Relaxed point defects in Bi2Se3O10 (C2/c)

Each is one defect in a periodic cell, named by the atoms that it adds and removes. Nearby atoms may have rearranged, and its site needn't be the most stable one. Unless it was free, the lattice is the bulk crystal's, which may come from another functional.

One Bi vacancy (Bi15O80Se24, net moment 1 μB), relaxed in r2SCAN:
119
Lattice="3.1583 7.5676 -7.4482 3.1583 -7.5676 -7.4482 -6.5245 0 -22.3327" pbc="T T T"
O 0.202 0.089 -34.801
O -1.263 -1.94 -34.114
O -0.794 -2.957 -31.49
O -1.265 -0.077 -31.253
O -2.846 -5.495 -30.726
O -2.921 1.582 -30.186
Se -1.28 4.226 -30.059
Se -1.535 -3.205 -29.997
O -0.177 2.87 -29.83
O -0.739 -2.199 -28.929
Bi -0.915 1.09 -28.671
O 1.65 -0.881 -28.1
O -2.544 -4.511 -27.997
Se -4.123 -0.86 -27.937
O -2.021 2.792 -27.824
O -2.855 0.093 -27.497
Bi 0.66 -2.559 -27.104
O 0.435 1.751 -26.949
O -4.37 -1.824 -26.626
Se -2.694 -4.377 -26.403
Se -2.781 3.051 -26.321
O -0.128 -0.688 -26.112
O -1.675 -3.093 -25.949
Se 1.089 0.566 -25.921
O -1.775 4.392 -25.83
O -1.453 -5.786 -25.575
O -2.123 1.866 -25.292
Bi -2.726 6.253 -25.018
Bi -2.657 -1.109 -24.778
O 0.679 1.104 -24.355
O -3.804 -2.854 -24.115
O -4.492 -0.11 -23.773
Bi -0.764 2.484 -23.561
Bi -0.814 -4.898 -23.296
O -1.364 5.797 -23.18
O -1.255 -1.976 -23.143
O -1.632 0.501 -22.905
O 1.995 -2.082 -22.844
Se 3.597 0.553 -22.605
O -1.689 -6.801 -22.538
Se -0.645 -0.712 -22.167
O -3.429 2.739 -22.231
Se -0.702 6.941 -22.146
O 0.79 1.978 -21.741
O -3.801 -2.214 -21.535
O -2.935 2.677 -21.054
O -0.744 -3.71 -20.864
O -0.51 4.077 -20.859
O -1.436 -0.855 -20.654
Se 0.63 -4.538 -20.427
O 2.748 -0.926 -20.369
Se 0.653 2.991 -20.435
O 2.092 3.73 -20.107
O 1.883 -3.566 -20.045
Bi -2.526 -2.476 -19.72
O 0.407 -5.519 -19.141
O 0.305 2.181 -19.048
Se 2.029 -0.552 -18.865
O -3.55 -0.679 -18.612
O 3.109 0.779 -18.502
Se -3.036 0.933 -18.447
O -0.607 -1.985 -18.145
O -0.589 5.506 -18.091
O 2.638 -1.712 -17.793
Bi 2.344 2.612 -17.492
O -2.266 -3.693 -17.171
O -2.203 3.712 -17.178
Se -0.882 -2.875 -16.784
O -2.646 0.99 -16.817
Se -0.865 4.596 -16.745
O 1.185 0.94 -16.622
O 0.365 -3.884 -16.408
O 0.423 3.669 -16.323
Bi 3.987 -1.123 -16.007
O 3.592 2.047 -15.683
O -1.088 -1.981 -15.419
O 3.111 -3.028 -15.056
Se 0.458 0.567 -15.133
O 1.544 6.788 -14.783
O 1.558 -0.726 -14.701
O -2.242 2.179 -14.389
O 1.04 -5.842 -14.113
O 1.02 1.761 -14.049
Bi 0.748 -2.619 -13.781
Bi 0.757 4.967 -13.756
O 4.133 -0.03 -13.396
O 3.586 2.797 -13.117
Se 5.521 -0.854 -13.021
O -0.466 -0.983 -12.9
Bi 2.377 -6.492 -12.3
Bi 2.33 1.176 -12.306
O 2.007 -2.148 -11.971
O 2.07 5.555 -12.012
Se -1.142 -0.545 -11.404
O 1.493 3.079 -11.355
O 1.567 -4.655 -11.237
O -0.03 0.773 -11.043
Se 2.609 -3.303 -10.881
Se 2.635 4.351 -10.946
O 4.128 1.785 -10.555
O -0.575 -1.722 -10.324
Bi -0.82 2.62 -10.006
O 2.654 -0.186 -9.74
O 1.855 -2.894 -9.406
O 1.969 4.757 -9.436
Se 3.892 0.791 -9.266
O -2.01 0.941 -9.214
Bi 0.748 -1.177 -8.551
O 0.504 2.053 -8.302
O -0.059 -3.021 -7.515
Se 1.066 -4.342 -7.189
Se 1.047 3.24 -7.194
O 2.701 -1.704 -6.994
O 2.666 5.917 -6.993
O 1.054 -0.003 -6.038
O 0.319 2.805 -5.728
O 1.181 1.439 -3.501
O -0.55 -0.025 -2.302
Se 0.82 0.87 -1.978

One interstitial H atom (Bi12HO60Se18, charge +1), loosely relaxed in r2SCAN:
91
Lattice="-4.8414 3.7838 -7.4423 3.1583 -7.5676 -7.4482 -7.9997 -11.3514 0.0059" pbc="T T T"
O -4.55 -8.474 -13.122
Se -2.472 -4.6 -13.014
O -8.521 -12.282 -12.917
O -1.114 -3.729 -12.635
Bi -5.656 -10.201 -12.296
O -6.049 -5.867 -11.96
O -5.998 -13.35 -11.936
O -2.751 -5.465 -11.629
Se -9.183 -11.938 -11.383
O -6.543 -8.382 -11.226
O -0.001 -6.738 -11.097
O -8.052 -10.643 -10.977
Se -5.353 -14.549 -10.905
Se -5.473 -7.024 -10.855
O -3.803 -9.607 -10.694
O -3.786 -2.101 -10.663
O -8.556 -13.153 -10.36
Bi -8.869 -8.696 -10.227
Bi -0.864 -4.901 -10.045
O -5.395 -11.4 -9.735
O -5.369 -3.923 -9.725
O -6.002 -14.16 -9.375
O -6.247 -6.639 -9.375
Se -4.067 -10.497 -9.322
O -10.177 -10.421 -9.295
Se -4.06 -2.997 -9.298
O -1.968 -6.633 -9.211
O -2.75 -11.409 -8.901
O -10.703 -7.662 -8.909
O -2.749 -3.915 -8.862
Bi -7.251 -12.522 -8.606
Bi -7.276 -4.838 -8.556
Bi 0.741 -8.721 -8.537
O 0.468 -5.516 -8.282
O -7.574 -1.735 -8.256
O -7.892 -9.163 -8.133
O -4.262 -17.148 -7.954
O -4.338 -9.59 -7.96
O -4.33 -2.082 -7.944
Se -2.76 0.426 -7.811
Se -2.75 -14.507 -7.661
Se -2.696 -7.001 -7.71
O -8.063 -14.378 -7.591
O -0.102 -10.587 -7.604
O -1.666 -0.876 -7.525
O -8.063 -6.633 -7.389
H -9.057 -9.459 -7.346
O -1.596 -8.319 -7.304
Se -6.952 -15.69 -7.192
O -9.608 -4.437 -7.223
Se -6.993 -0.542 -7.183
Se -7.045 -8.015 -7.119
O -5.378 -12.985 -6.986
O -5.346 -5.431 -6.977
O -5.394 2.032 -6.915
O -9.928 -9.707 -6.764
O -2.184 -13.314 -6.582
O -2.116 -5.814 -6.627
Bi -2.462 -10.177 -6.348
Bi -10.412 -6.326 -6.286
Bi -2.403 -2.694 -6.329
O -7.001 -11.219 -5.956
O 1.075 -7.44 -6.004
O -6.928 -3.625 -6.003
O 0.335 -4.72 -5.691
Se -5.664 -12.128 -5.607
O -7.703 -8.455 -5.619
Se -5.611 -4.551 -5.601
O -3.619 -8.486 -5.469
O -3.462 -0.901 -5.513
O -4.303 -3.627 -5.164
O -4.352 -11.216 -5.14
Bi -0.828 -6.409 -4.84
Bi -8.803 -10.215 -4.61
O -1.097 -2.048 -4.567
O -5.884 -13.086 -4.267
O -5.874 -5.47 -4.248
Se -4.322 -8.085 -3.962
Se -4.232 -0.52 -4.027
O -1.657 -4.534 -3.857
O -9.632 -8.305 -3.781
O -3.192 -6.792 -3.558
Se -0.527 -3.234 -3.475
O -6.935 -9.626 -3.235
O -3.769 -9.269 -2.862
O -3.657 -1.684 -2.928
Bi -4.017 -4.912 -2.603
O -8.52 -11.386 -2.275
O -1.206 -2.813 -1.966
Se -7.169 -10.512 -1.84
O -5.214 -6.571 -1.729

One interstitial H atom (Bi12HO60Se18, charge -1), loosely relaxed in r2SCAN:
91
Lattice="-4.8414 3.7838 -7.4423 3.1583 -7.5676 -7.4482 -7.9997 -11.3514 0.0059" pbc="T T T"
O -4.54 -8.572 -13.17
O -8.387 -12.333 -12.966
Se -2.49 -4.518 -13.009
O -1.069 -3.764 -12.597
Bi -5.72 -10.26 -12.3
O -5.981 -5.874 -12.036
O -5.946 -13.4 -11.876
O -2.87 -5.306 -11.597
Se -9.074 -11.955 -11.453
O -6.47 -8.378 -11.288
O -0.224 -6.613 -11.282
O -6.48 -15.902 -11.119
O -7.971 -10.689 -11
Se -5.405 -7.034 -10.922
Se -5.344 -14.575 -10.845
O -3.764 -9.649 -10.757
O -3.825 -2.017 -10.645
O -8.529 -13.176 -10.361
Bi -8.831 -8.588 -10.087
Bi -0.89 -4.823 -10.104
O -5.337 -3.934 -9.772
O -5.433 -11.322 -9.726
Se -4.061 -10.472 -9.356
O -6.155 -6.662 -9.424
O -5.984 -14.141 -9.297
O -10.147 -10.334 -9.302
Se -4.083 -2.954 -9.307
O -2.025 -6.565 -9.195
O -2.805 -11.444 -8.902
O -2.733 -3.812 -8.863
O -10.125 -7.344 -8.774
Bi -7.25 -12.498 -8.604
Bi 0.73 -8.583 -8.647
Bi -7.208 -4.883 -8.544
O -7.546 -1.875 -8.306
O 0.321 -5.456 -8.234
O -4.291 -9.499 -8.034
O -7.845 -9.141 -8.045
O -4.409 -2.087 -7.937
Se -2.76 0.506 -7.821
Se -2.765 -14.629 -7.706
O -0.237 -10.779 -7.742
Se -2.746 -6.932 -7.695
O -8.086 -14.314 -7.555
O -1.703 -0.837 -7.562
O -9.587 -4.536 -7.363
H -9.07 -9.433 -7.26
Se -7.059 -0.592 -7.25
Se -7.011 -15.659 -7.186
O -1.644 -8.229 -7.242
O -7.86 -6.603 -7.249
Se -6.94 -8.059 -6.986
O -5.204 -5.319 -7.038
O -5.382 -13.02 -6.917
O -5.457 2.048 -6.863
O -9.982 -9.655 -6.761
O -2.198 -13.436 -6.624
O -2.181 -5.742 -6.594
Bi -10.38 -6.474 -6.479
Bi -2.474 -10.138 -6.371
Bi -2.445 -2.644 -6.368
O -7.022 -11.24 -5.956
O 1.139 -7.262 -6.01
O -6.97 -3.732 -6.012
O 0.27 -4.646 -5.666
Se -5.671 -12.103 -5.57
Se -5.578 -4.542 -5.623
O -3.511 -0.858 -5.576
O -7.589 -8.476 -5.505
O -3.664 -8.463 -5.48
O -4.355 -11.16 -5.185
O -4.358 -3.523 -5.143
Bi -0.847 -6.375 -4.868
O -1.143 -2.036 -4.59
Bi -8.802 -10.338 -4.303
O -5.786 -5.542 -4.325
O -5.872 -13.002 -4.186
Se -4.347 -0.463 -4.129
Se -4.299 -8.115 -3.931
O -1.681 -4.526 -3.82
O -3.19 -6.795 -3.556
Se -0.551 -3.21 -3.495
O -6.927 -10.113 -3.114
O -3.731 -1.551 -2.973
O -3.611 -9.298 -2.925
Bi -4.017 -4.939 -2.552
O -1.118 0.227 -2.327
O -1.197 -2.733 -1.991
O -5.291 -6.583 -1.774
Se -7.07 -11.165 -1.736
O -7.382 -10.119 -0.41

One interstitial H atom (Bi12HO60Se18, atomic moments summing to 0.8 μB), loosely relaxed in r2SCAN:
91
Lattice="-4.8414 3.7838 -7.4423 3.1583 -7.5676 -7.4482 -7.9997 -11.3514 0.0059" pbc="T T T"
O -4.529 -8.524 -13.15
Se -2.466 -4.551 -13.04
O -8.433 -12.289 -12.932
O -1.086 -3.732 -12.622
Bi -5.684 -10.221 -12.303
O -6.017 -5.863 -11.994
O -5.976 -13.408 -11.902
O -2.781 -5.434 -11.674
Se -9.124 -11.933 -11.413
O -6.487 -8.375 -11.261
O -0.106 -6.708 -11.163
O -6.469 -15.917 -11.142
O -8.018 -10.654 -10.973
Se -5.346 -14.582 -10.865
Se -5.432 -7.019 -10.887
O -3.777 -9.636 -10.728
O -3.824 -2.046 -10.65
O -8.543 -13.154 -10.356
Bi -8.85 -8.631 -10.145
Bi -0.878 -4.883 -10.077
O -5.352 -3.941 -9.763
O -5.413 -11.365 -9.721
O -6.205 -6.657 -9.398
O -5.987 -14.156 -9.328
Se -4.061 -10.488 -9.338
O -10.192 -10.348 -9.299
Se -4.079 -2.979 -9.308
O -2.025 -6.599 -9.208
O -2.773 -11.429 -8.898
O -2.742 -3.864 -8.882
O -10.268 -7.419 -8.783
Bi -7.252 -12.523 -8.597
Bi 0.729 -8.651 -8.594
Bi -7.234 -4.866 -8.546
O 0.367 -5.513 -8.255
O -7.553 -1.782 -8.289
O -7.882 -9.147 -8.076
O -4.308 -9.542 -7.999
O -4.385 -2.11 -7.934
Se -2.771 0.466 -7.818
Se -2.75 -14.567 -7.683
O -0.141 -10.652 -7.657
Se -2.739 -6.963 -7.699
O -8.083 -14.369 -7.593
O -1.694 -0.864 -7.566
H -9.087 -9.444 -7.293
O -1.63 -8.262 -7.266
O -7.949 -6.612 -7.3
O -9.587 -4.482 -7.293
Se -6.989 -15.694 -7.201
Se -7.01 -0.554 -7.218
Se -7 -8.045 -7.033
O -5.267 -5.38 -7.011
O -5.39 2.101 -6.956
O -5.414 -13.06 -6.897
O -9.974 -9.698 -6.755
O -2.182 -13.369 -6.609
O -2.164 -5.771 -6.612
Bi -2.464 -10.153 -6.36
Bi -10.392 -6.386 -6.38
Bi -2.43 -2.674 -6.364
O -7 -11.207 -5.978
O 1.105 -7.352 -6.002
O -6.949 -3.686 -6.012
O 0.298 -4.684 -5.685
Se -5.677 -12.111 -5.57
Se -5.593 -4.553 -5.614
O -7.668 -8.466 -5.548
O -3.655 -8.481 -5.475
O -3.5 -0.889 -5.549
O -4.339 -11.206 -5.18
O -4.329 -3.582 -5.151
Bi -0.849 -6.388 -4.857
O -1.115 -2.038 -4.599
Bi -8.779 -10.289 -4.447
O -5.832 -5.514 -4.289
O -5.921 -12.974 -4.168
Se -4.293 -0.513 -4.075
Se -4.315 -8.103 -3.944
O -1.677 -4.521 -3.844
O -3.195 -6.79 -3.567
Se -0.538 -3.217 -3.501
O -6.908 -9.938 -3.187
O -3.685 -1.645 -2.957
O -3.681 -9.282 -2.895
Bi -4.02 -4.925 -2.588
O -0.92 0.165 -2.326
O -1.182 -2.75 -1.991
Se -7.133 -10.873 -1.77
O -5.25 -6.579 -1.754
O -7.393 -9.831 -0.47

N in place of one O atom (Bi12NO59Se18, charge +1), loosely relaxed in r2SCAN:
90
Lattice="-4.8414 3.7838 -7.4423 3.1583 -7.5676 -7.4482 -7.9997 -11.3514 0.0059" pbc="T T T"
N -7.181 -11.809 -14.013
O -8.139 -12.601 -13.552
O -4.543 -8.555 -13.164
Se -2.431 -4.587 -13.067
O -9.076 -15.047 -12.718
Bi -5.889 -10.155 -12.407
O -5.9 -5.743 -12.067
O -6.002 -13.604 -12.002
O -2.676 -5.502 -11.706
O -6.642 -8.158 -11.372
O -8.279 -10.316 -11.225
Se -5.362 -6.964 -11.005
O -0.046 -6.889 -10.99
Se -9.481 -11.486 -10.885
Se -5.417 -14.686 -10.849
O -3.985 -9.573 -10.608
O -3.821 -1.935 -10.544
O -8.616 -12.757 -10.238
Bi -8.725 -8.27 -10.118
Bi -0.869 -5.007 -10.044
O -5.363 -3.866 -9.757
O -5.322 -11.644 -9.657
O -5.933 -6.545 -9.458
O -6.258 -14.285 -9.406
O -9.946 -10.506 -9.355
Se -4.101 -10.571 -9.311
Se -4.072 -2.952 -9.263
O -2.135 -6.604 -9.204
O -2.669 -11.371 -9.013
O -2.725 -3.845 -8.898
O -10.82 -7.466 -8.789
Bi 0.775 -8.697 -8.62
Bi -7.212 -4.928 -8.564
O -7.469 -9.404 -8.474
Bi -7.213 -12.537 -8.434
O -7.494 -1.703 -8.304
O 0.393 -5.603 -8.24
Se -3.056 -13.959 -7.857
O -4.36 -9.787 -7.87
O -8.002 -6.987 -7.848
O -4.381 -2.169 -7.836
Se -2.787 0.338 -7.765
Se -2.77 -7.048 -7.68
O -0.092 -10.571 -7.59
O -0.121 -3.092 -7.553
O -1.683 -0.947 -7.44
Se -6.959 -8.306 -7.276
O -1.619 -8.323 -7.339
O -9.46 -5.013 -7.287
Se 0.991 -4.392 -7.188
Se -6.974 -0.522 -7.193
O -5.388 2.079 -6.996
O -5.473 -5.496 -6.934
O -10.198 -9.814 -6.784
O -5.462 -13.222 -6.715
O -2.263 -12.99 -6.671
O -2.187 -5.863 -6.583
Bi -2.375 -10.24 -6.389
Bi -10.117 -7.017 -6.41
Bi -2.504 -2.774 -6.303
O -6.939 -11.217 -6.04
O 1.109 -7.41 -5.983
O -7.916 -8.584 -5.88
O -7.139 -3.796 -5.9
O 0.326 -4.755 -5.662
Se -5.704 -12.172 -5.456
O -3.646 -8.571 -5.481
Se -5.759 -4.635 -5.539
O -3.57 -0.972 -5.504
O -4.479 -3.65 -5.153
O -4.344 -11.293 -5.094
Bi -0.846 -6.452 -4.841
Bi -8.754 -10.411 -4.676
O -1.14 -2.037 -4.592
O -5.895 -5.611 -4.21
O -6.077 -12.902 -4.031
Se -4.278 -8.201 -3.961
Se -4.305 -0.624 -3.992
O -1.706 -4.526 -3.923
O -9.597 -8.506 -3.767
O -3.146 -6.919 -3.537
Se -0.56 -3.237 -3.52
O -6.901 -9.827 -3.447
O -3.645 -9.436 -2.919
O -3.703 -1.809 -2.929
Bi -3.97 -4.976 -2.647
O -8.549 -11.358 -2.328
O -1.208 -2.824 -1.997
Se -7.296 -10.282 -1.841
O -5.026 -6.662 -1.619

N in place of one O atom (Bi12NO59Se18, charge +3), loosely relaxed in r2SCAN:
90
Lattice="-4.8414 3.7838 -7.4423 3.1583 -7.5676 -7.4482 -7.9997 -11.3514 0.0059" pbc="T T T"
N -7.783 -11.938 -14.467
O -8.666 -12.373 -13.754
O -4.406 -8.55 -13.146
Se -2.388 -4.614 -13.088
O -9.021 -15.082 -12.748
Bi -5.652 -10.099 -12.311
O -6.101 -13.599 -12.074
O -5.866 -5.755 -12.017
O -2.64 -5.517 -11.721
O -6.491 -8.214 -11.345
O -8.314 -10.324 -11.154
Se -5.288 -6.962 -10.958
Se -5.517 -14.64 -10.868
O -0.011 -6.934 -10.925
Se -9.573 -11.431 -10.828
O -3.921 -9.769 -10.711
O -3.84 -1.922 -10.53
O -8.748 -12.74 -10.203
Bi -8.746 -8.263 -10.155
Bi -0.865 -5.017 -10.04
O -5.301 -3.914 -9.771
O -5.452 -11.609 -9.678
O -6.433 -14.28 -9.472
O -5.93 -6.581 -9.423
Se -4.149 -10.657 -9.322
O -10.005 -10.455 -9.284
Se -4.041 -2.953 -9.254
O -2.141 -6.598 -9.183
O -2.805 -11.617 -9.004
O -2.677 -3.812 -8.89
O -10.732 -7.56 -8.821
Bi 0.764 -8.691 -8.611
Bi -7.077 -4.901 -8.604
O -7.497 -9.295 -8.454
Bi -7.353 -12.535 -8.411
O -7.462 -1.69 -8.314
O 0.408 -5.577 -8.231
Se -3.019 -13.723 -7.964
O -4.303 -9.729 -7.973
O -4.391 -2.195 -7.824
O -7.979 -6.877 -7.708
Se -2.824 0.357 -7.719
O -0.071 -10.572 -7.557
Se -2.744 -7.002 -7.642
O -0.157 -3.071 -7.496
O -1.704 -0.921 -7.42
O -1.57 -8.273 -7.275
O -9.893 -5.038 -7.284
Se -6.995 -15.708 -7.188
Se -6.945 -8.238 -7.249
Se -6.917 -0.5 -7.223
O -5.367 -5.43 -6.992
O -5.352 2.058 -7.021
O -5.441 -13.164 -6.759
O -2.212 -13.073 -6.651
O -10.212 -9.82 -6.697
O -2.142 -5.808 -6.571
Bi -2.316 -10.158 -6.331
Bi -9.995 -7.388 -6.328
Bi -2.509 -2.78 -6.285
O -6.915 -11.163 -6.016
O 1.157 -7.43 -6.005
O -7.953 -8.567 -5.877
O -7.116 -3.864 -5.913
O 0.424 -4.753 -5.642
Se -5.703 -4.664 -5.552
Se -5.664 -12.133 -5.485
O -3.613 -8.537 -5.468
O -3.569 -0.982 -5.472
O -4.289 -11.275 -5.12
O -4.462 -3.652 -5.107
Bi -0.751 -6.446 -4.88
Bi -8.729 -10.511 -4.579
O -1.137 -2.013 -4.565
O -5.832 -5.689 -4.268
O -6.038 -12.846 -4.046
Se -4.298 -0.637 -3.96
O -9.635 -8.486 -3.891
Se -4.246 -8.184 -3.938
O -1.691 -4.519 -3.943
O -3.096 -6.905 -3.512
Se -0.556 -3.219 -3.502
O -6.909 -9.803 -3.369
O -3.601 -9.412 -2.911
O -3.733 -1.846 -2.893
Bi -3.812 -4.937 -2.728
O -8.492 -11.441 -2.327
O -1.254 -2.859 -1.99
Se -7.244 -10.378 -1.788
O -5.016 -6.625 -1.612

N in place of one O atom (Bi12NO59Se18, atomic moments summing to 0.8 μB), loosely relaxed in r2SCAN:
90
Lattice="-4.8414 3.7838 -7.4423 3.1583 -7.5676 -7.4482 -7.9997 -11.3514 0.0059" pbc="T T T"
O -4.321 -8.73 -13.184
Se -2.471 -4.614 -12.997
O -8.373 -12.33 -12.917
O -1.168 -3.668 -12.579
Bi -5.781 -10.142 -12.26
O -5.969 -13.454 -11.981
O -5.878 -5.763 -12.029
O -2.717 -5.504 -11.628
Se -9.096 -11.872 -11.434
O -6.492 -8.214 -11.41
O -8.027 -10.507 -11.114
Se -5.272 -6.992 -11.02
O -0.009 -6.814 -11.045
Se -5.357 -14.607 -10.887
O -3.816 -9.624 -10.638
O -3.746 -1.962 -10.592
O -8.507 -13.021 -10.327
Bi -8.864 -8.665 -9.992
Bi -0.791 -4.95 -10.015
O -5.248 -3.893 -9.792
O -5.396 -11.439 -9.662
O -6.036 -14.177 -9.383
O -5.838 -6.623 -9.447
Se -4.065 -10.532 -9.277
Se -3.983 -2.944 -9.285
O -9.951 -10.419 -9.184
O -2.008 -6.618 -9.196
O -2.742 -11.455 -8.891
O -2.654 -3.842 -8.883
O -10.753 -7.723 -8.833
Bi -7.047 -4.96 -8.65
Bi -7.268 -12.512 -8.495
Bi 0.725 -8.76 -8.508
O -7.463 -1.751 -8.353
O -7.494 -9.338 -8.285
O 0.5 -5.561 -8.261
O -4.193 -17.133 -7.948
O -4.291 -9.631 -7.904
O -4.325 -2.142 -7.877
Se -2.873 -14.389 -7.71
Se -2.685 -7.026 -7.682
O -8.042 -6.853 -7.73
Se -2.697 0.507 -7.704
O -0.059 -3.077 -7.604
O -0.061 -10.637 -7.522
O -1.586 -8.359 -7.345
O -1.608 -0.796 -7.306
Se -6.899 -0.607 -7.252
Se -6.916 -15.701 -7.196
Se -6.968 -8.128 -7.198
N -9.674 -4.542 -7.235
O -5.567 -5.253 -6.884
O -5.347 2.057 -6.907
O -5.436 -13.115 -6.838
O -8.552 -4.089 -6.727
O -2.239 -13.286 -6.573
O -10.151 -9.657 -6.593
O -2.059 -5.851 -6.616
Bi -2.416 -10.212 -6.328
Bi -10.434 -6.564 -6.27
Bi -2.469 -2.703 -6.247
O -6.946 -11.195 -5.997
O 1.054 -7.486 -5.976
O -7.772 -8.474 -5.724
O 0.422 -4.741 -5.679
Se -5.658 -12.13 -5.526
O -3.548 -8.49 -5.502
Se -5.764 -4.325 -5.463
O -3.64 -0.984 -5.46
O -4.318 -11.231 -5.17
O -4.161 -3.812 -5.097
Bi -8.84 -10.225 -4.817
Bi -0.8 -6.394 -4.811
O -1.12 -2.003 -4.534
O -5.83 -5.463 -4.194
O -5.944 -12.955 -4.12
Se -4.255 -8.151 -3.981
O -1.631 -4.495 -3.9
Se -4.298 -0.553 -3.943
O -9.638 -8.363 -3.79
O -3.149 -6.839 -3.56
Se -0.517 -3.197 -3.473
O -6.892 -9.687 -3.234
O -3.666 -9.371 -2.959
O -3.707 -1.739 -2.868
Bi -4.042 -4.928 -2.741
O -8.55 -11.386 -2.193
O -1.199 -2.824 -1.955
Se -7.182 -10.53 -1.84
O -5.195 -6.59 -1.718

N in place of one O atom (Bi12NO59Se18, charge +2, atomic moments summing to 0.7 μB), loosely relaxed in r2SCAN:
90
Lattice="-4.8414 3.7838 -7.4423 3.1583 -7.5676 -7.4482 -7.9997 -11.3514 0.0059" pbc="T T T"
O -4.44 -8.481 -13.11
O -8.441 -12.386 -13.016
Se -2.461 -4.567 -12.991
O -1.005 -3.836 -12.622
Bi -5.645 -10.178 -12.31
O -5.876 -13.381 -12.048
O -5.979 -5.762 -12.008
Se -9.052 -11.943 -11.5
O -2.881 -5.24 -11.548
O -6.517 -8.268 -11.375
O -7.937 -10.62 -11.171
Se -5.371 -6.982 -10.973
O -0.364 -6.555 -11.028
O -3.69 -2.155 -10.918
Se -1.709 -7.574 -10.685
O -3.804 -9.534 -10.632
O -8.397 -13.14 -10.436
Bi -0.645 -4.456 -10.24
Bi -8.788 -8.769 -10.108
O -0.932 -8.899 -10.027
O -5.322 -3.726 -9.805
O -5.371 -11.379 -9.747
O -5.934 -14.114 -9.442
O -5.988 -6.587 -9.434
Se -4.031 -10.499 -9.306
Se -4.077 -2.641 -9.319
O -9.685 -10.636 -9.227
O -2.114 -6.555 -9.189
O -2.731 -11.449 -8.941
O -10.691 -7.847 -8.923
O -2.744 -3.597 -8.844
Bi -7.171 -12.434 -8.616
Bi -7.163 -4.889 -8.634
O 0.535 -5.55 -8.472
Bi 0.686 -8.645 -8.425
O -7.466 -9.25 -8.31
O -7.601 -1.707 -8.237
O -4.288 -9.636 -7.915
O -7.967 -14.467 -7.803
Se -2.554 0.307 -7.818
Se -2.702 -14.584 -7.707
Se -2.849 -7.086 -7.588
O -8.016 -6.762 -7.582
O -0.178 -10.53 -7.492
O -1.593 -1.06 -7.359
Se -6.918 -15.823 -7.291
O -1.654 -8.299 -7.25
O -9.541 -4.519 -7.34
Se -6.956 -8.095 -7.173
Se -7.025 -0.478 -7.201
O -5.325 -5.479 -7.029
O -5.475 -13.105 -6.938
O -5.468 1.964 -6.82
O -10.074 -9.885 -6.671
O -2.261 -5.839 -6.65
O -2.123 -13.392 -6.629
Bi -1.916 -3.302 -6.554
Bi -10.28 -6.413 -6.43
Bi -2.472 -10.248 -6.299
N -4.419 -1.731 -6.294
O 1.22 -7.268 -6.067
O -7.017 -11.269 -5.988
O -6.862 -3.652 -5.998
O 0.069 -4.707 -5.916
O -7.788 -8.516 -5.716
Se -5.705 -12.212 -5.559
Se -5.553 -4.596 -5.647
O -3.666 -8.545 -5.469
O -4.027 -0.933 -5.534
O -4.187 -3.694 -5.286
O -4.374 -11.307 -5.173
Bi -8.796 -10.253 -4.845
Bi -0.685 -6.587 -4.657
O -1.217 -2.178 -4.651
O -5.772 -5.529 -4.298
O -5.954 -13.12 -4.204
Se -4.3 -8.16 -3.926
O -9.692 -8.278 -3.842
O -1.583 -4.666 -3.829
Se -8.479 -7 -3.516
O -3.136 -6.892 -3.523
Se -0.689 -3.212 -3.408
O -6.958 -9.828 -3.261
O -3.69 -9.375 -2.892
Bi -3.976 -4.974 -2.632
O -0.496 -0.324 -2.232
O -1.731 -2.857 -2.095
Se -7.182 -10.722 -1.878
O -5.213 -6.605 -1.78
O -7.402 -9.773 -0.541

N in place of one O atom (Bi12NO59Se18, charge -1), loosely relaxed in r2SCAN:
90
Lattice="-4.8414 3.7838 -7.4423 3.1583 -7.5676 -7.4482 -7.9997 -11.3514 0.0059" pbc="T T T"
O -4.308 -8.755 -13.204
Se -2.479 -4.615 -12.978
O -8.453 -12.31 -12.874
O -1.195 -3.666 -12.549
Bi -5.759 -10.22 -12.34
O -5.906 -5.741 -12.029
O -5.966 -13.409 -11.943
O -2.737 -5.524 -11.619
Se -9.142 -11.873 -11.383
O -6.538 -8.197 -11.445
O -8.039 -10.532 -11.061
O -0.013 -6.788 -11.055
Se -5.359 -6.981 -10.977
Se -5.362 -14.586 -10.872
O -3.757 -9.667 -10.653
O -3.774 -1.989 -10.573
O -8.541 -13.041 -10.29
Bi -8.817 -8.672 -10.007
Bi -0.816 -4.933 -10.023
O -5.329 -3.874 -9.743
O -5.361 -11.472 -9.645
O -6.058 -14.187 -9.368
O -5.989 -6.608 -9.443
Se -4.033 -10.553 -9.287
Se -4.033 -2.967 -9.262
O -9.956 -10.399 -9.172
O -1.99 -6.631 -9.198
O -2.714 -11.474 -8.875
O -10.735 -7.7 -8.865
O -2.71 -3.886 -8.876
Bi -7.247 -4.906 -8.56
Bi -7.268 -12.508 -8.497
Bi 0.75 -8.758 -8.483
O -7.44 -1.724 -8.391
O -7.467 -9.332 -8.28
O 0.49 -5.552 -8.268
O -4.191 -17.118 -7.957
O -4.268 -9.632 -7.928
O -4.325 -2.135 -7.857
Se -2.726 -14.536 -7.747
Se -2.677 -7.05 -7.689
O -8.08 -6.874 -7.684
Se -2.688 0.521 -7.692
O -0.069 -3.07 -7.595
O -0.035 -10.632 -7.509
O -1.573 -8.376 -7.357
N -9.568 -4.602 -7.328
O -1.605 -0.796 -7.309
Se -6.877 -0.613 -7.258
Se -6.926 -15.699 -7.194
Se -6.948 -8.114 -7.195
O -5.608 -5.232 -6.889
O -5.345 2.057 -6.893
O -5.447 -13.142 -6.839
O -2.228 -13.363 -6.594
O -10.122 -9.651 -6.589
O -2.058 -5.877 -6.616
O -8.407 -4.071 -6.638
Bi -2.405 -10.224 -6.313
Bi -10.388 -6.426 -6.282
Bi -2.473 -2.7 -6.251
O -6.944 -11.211 -5.984
O 1.034 -7.505 -5.973
O -7.694 -8.492 -5.701
O 0.416 -4.75 -5.68
O -3.58 -8.496 -5.562
Se -5.655 -12.154 -5.528
Se -5.78 -4.295 -5.478
O -3.622 -0.97 -5.453
O -4.313 -11.257 -5.182
O -4.164 -3.801 -5.122
Bi -8.829 -10.201 -4.807
Bi -0.819 -6.406 -4.789
O -1.103 -1.997 -4.537
O -5.85 -5.423 -4.199
O -5.932 -12.972 -4.117
Se -4.278 -8.116 -4.041
O -1.626 -4.481 -3.907
Se -4.285 -0.547 -3.934
O -9.628 -8.345 -3.789
O -3.15 -6.807 -3.648
Se -0.502 -3.193 -3.478
O -6.905 -9.658 -3.236
O -3.708 -9.339 -3.026
O -3.669 -1.724 -2.865
Bi -4.049 -4.909 -2.759
O -8.541 -11.376 -2.192
O -1.168 -2.813 -1.954
Se -7.172 -10.517 -1.845
O -5.112 -6.593 -1.776
